Relaxed surfaces of Mn2Ni2GaAs (P21/m)

Miller indices refer to the conventional cell with roughly a = 6.1 Å, b = 3.8 Å, c = 7.1 Å, beta = 90.5°. A slab's termination, or an adsorbate's site, needn't be the most stable one. Unless it was free, the lattice is the bulk crystal's, which may come from another functional.

A (111) slab (16 As, 16 Ga, 32 Mn and 32 Ni atoms), relaxed in r2SCAN:
96
Lattice="9.197 0 0 -1.1653 12.0323 0 0 0 26.2437" pbc="T T F"
Mn 7.534 5.08 7.713
Mn 2.353 11.096 7.713
Ni 0.57 4.291 7.806
Ni 4.586 10.307 7.806
Ga 5.528 0.645 8.023
Ni 3.328 1.52 8.041
Ga 0.347 6.661 8.023
Ni 7.344 7.536 8.041
As 2.701 3.712 8.145
As 6.716 9.728 8.145
Mn 5.131 3.303 8.639
Mn -0.05 9.319 8.639
Mn 8.259 0.09 8.844
Ga 8.151 2.795 8.837
Mn 3.078 6.106 8.844
Ga 2.97 8.811 8.837
As 1.595 0.035 8.854
As 5.611 6.051 8.854
Ni 1.247 2.314 9.428
Ni 5.263 8.33 9.428
Ni 6.444 1.597 9.988
Ni 1.263 7.613 9.988
Mn 0.409 4.821 10.134
Mn 4.425 10.837 10.134
Ni 6.946 4.477 10.158
Ni 1.765 10.493 10.158
Mn 3.713 1.175 10.41
Mn 7.728 7.191 10.41
Ni 2.967 3.923 10.574
Ni 6.983 9.94 10.574
Ga 5.204 3.211 11.23
Ga 0.023 9.227 11.23
As 7.565 0.061 11.36
Mn 5.024 5.861 11.441
As 2.384 6.077 11.36
Mn -0.157 11.877 11.441
Mn 8.22 2.596 11.731
Mn 3.038 8.612 11.731
As 1.618 2.424 11.787
As 5.634 8.44 11.787
Ga 8.013 5.195 12.151
Ga 2.832 11.211 12.151
Ni 1.097 4.535 12.653
Ni 5.113 10.552 12.653
Mn 5.595 1.215 12.944
Mn 0.414 7.231 12.944
Ni 2.915 1.034 13.06
Ni 6.931 7.05 13.06
Ni 6.282 3.903 13.184
Ni 1.101 9.919 13.184
Mn 3.602 3.722 13.3
Mn 7.618 9.738 13.3
Ni 8.1 0.401 13.591
Ni 2.919 6.417 13.591
Ga 5.2 5.758 14.093
Ga 0.019 11.774 14.093
Mn 0.977 2.341 14.512
As 7.579 2.513 14.456
Mn 4.993 8.357 14.512
As 2.398 8.529 14.456
Mn 8.189 5.092 14.802
Mn 3.008 11.108 14.802
As 1.632 4.876 14.884
As 5.647 10.892 14.884
Ga 3.993 1.726 15.014
Ga 8.009 7.742 15.014
Ni 6.23 1.013 15.67
Ni 1.049 7.029 15.67
Mn 5.484 3.762 15.834
Mn 0.303 9.778 15.834
Mn 8.788 0.116 16.11
Ni 2.251 0.46 16.086
Mn 3.607 6.132 16.11
Ni 6.266 6.476 16.086
Ni 2.753 3.34 16.256
Ni 6.769 9.356 16.256
Ni 7.95 2.623 16.816
Ni 2.769 8.639 16.816
Ga 1.046 2.142 17.407
Mn 0.938 4.847 17.4
As 7.602 4.902 17.39
Ga 5.061 8.158 17.407
As 2.421 10.918 17.39
Mn 4.954 10.863 17.4
Mn 4.066 1.634 17.605
Mn 8.082 7.65 17.605
As 6.496 1.225 18.098
As 1.315 7.241 18.098
Ni 5.869 3.417 18.203
Ga 3.669 4.292 18.221
Ni 0.688 9.433 18.203
Ga 7.685 10.308 18.221
Ni 8.627 0.646 18.438
Ni 3.446 6.662 18.438
Mn 5.679 5.873 18.531
Mn 0.498 11.889 18.531

A (10-1) slab (8 As, 8 Ga, 16 Mn and 16 Ni atoms), relaxed in r2SCAN:
48
Lattice="3.8536 0 0 0 9.313 0 0 0 31.0714" pbc="T T F"
As 2.89 4.681 7.317
Mn 2.89 1.647 7.529
Ga 2.89 8.148 7.523
Mn 0.963 6.375 7.585
Ni 0.963 3.649 7.908
Ni 0.963 9.213 8.199
Ni 2.89 6.195 9.283
As 0.963 1.874 9.365
Ni 2.89 3.317 9.529
Ga 0.963 7.545 10.005
Mn 2.89 0.116 10.188
Mn 0.963 4.877 10.214
Ga 2.89 4.113 11.772
Mn 2.89 6.771 11.795
Mn 0.963 2.286 11.859
Ni 0.963 8.718 12.146
As 2.89 0.696 12.69
Ni 0.963 4.746 12.921
As 0.963 6.882 13.714
Ni 2.89 2.774 13.753
Ni 2.89 8.127 14.116
Mn 0.963 0.81 14.571
Mn 2.89 5.3 14.788
Ga 0.963 3.451 14.894
Ga 2.89 0.001 16.176
Mn 0.963 7.465 16.282
Mn 2.89 2.642 16.499
Ni 0.963 4.638 16.954
Ni 0.963 0.678 17.317
As 2.89 5.883 17.356
Ni 2.89 8.019 18.149
As 0.963 2.756 18.38
Ni 2.89 4.047 18.924
Mn 2.89 1.166 19.211
Mn 0.963 5.994 19.275
Ga 0.963 8.652 19.298
Mn 0.963 3.336 20.882
Mn 2.89 7.888 20.856
Ga 2.89 5.22 21.065
Ni 0.963 0.134 21.541
As 2.89 1.578 21.705
Ni 0.963 6.57 21.787
Ni 2.89 3.552 22.871
Ni 2.89 9.116 23.162
Mn 0.963 1.804 23.541
Ga 0.963 4.617 23.547
Mn 2.89 6.39 23.485
As 0.963 8.084 23.753
